Relaxed structures: P4/mmm MnIr(112) on Pnma GdGaO3(100)

2 cells of MnIr(112) on 1 of GdGaO3(100), with [11-1] along [001]; the film is strained by +0.2% and −1.8% in the plane and +0.9% along its normal. The learned potential PET-MAD placed the film on the substrate, for up to three pairs of terminations. DFT then relaxed up to 6 Å on each side of the interface, with the rest of the substrate held and the rest of the film rigid, and the same atoms of each slab alone.

The strained slab of P4/mmm MnIr(112) alone (18 Ir and 18 Mn atoms), relaxed in r2SCAN+rVV10:
36
Lattice="5.2852 0 0 0 7.5784 0 0 0 24" pbc="T T F"
Mn 1.662 3.788 6.684
Mn 1.662 7.577 6.684
Ir 4.288 3.788 6.852
Ir 4.288 7.577 6.852
Ir 0.396 1.893 7.994
Mn 3.036 1.893 8.043
Ir 0.396 5.682 7.994
Mn 3.036 5.682 8.043
Ir 1.816 3.788 9.373
Mn 4.462 3.788 9.377
Ir 1.816 7.577 9.373
Mn 4.462 7.577 9.377
Mn 0.584 1.893 10.668
Ir 3.217 1.893 10.699
Mn 0.584 5.682 10.668
Ir 3.217 5.682 10.699
Mn 1.984 3.788 12
Ir 4.626 3.788 12
Mn 1.984 7.577 12
Ir 4.626 7.577 12
Ir 0.755 1.893 13.328
Mn 3.397 1.893 13.328
Ir 0.755 5.682 13.328
Mn 3.397 5.682 13.328
Ir 2.168 3.788 14.655
Mn 4.811 3.788 14.655
Ir 2.168 7.577 14.655
Mn 4.811 7.577 14.655
Mn 0.939 1.893 15.982
Ir 3.581 1.893 15.982
Mn 0.939 5.682 15.982
Ir 3.581 5.682 15.982
Mn 2.352 3.788 17.31
Ir 4.995 3.788 17.31
Mn 2.352 7.577 17.31
Ir 4.995 7.577 17.31
